Relaxed surfaces of CaTl2S4 (R-3m)

Miller indices refer to the conventional cell with roughly a = 4.0 Å, c = 38.0 Å. A slab's termination, or an adsorbate's site, needn't be the most stable one. Unless it was free, the lattice is the bulk crystal's, which may come from another functional.

A (0001) slab (1 Ca, 4 S and 2 Tl atoms), relaxed in r2SCAN+rVV10:
7
Lattice="4.0885 0 0 -2.0443 3.5408 0 0 0 25.0456" pbc="T T F"
S 0 0 7.491
Tl 2.044 1.18 8.62
S 2.044 1.18 11.059
Ca 0 0 12.523
S 0 2.361 13.987
Tl 0 2.361 16.426
S 0 0 17.555
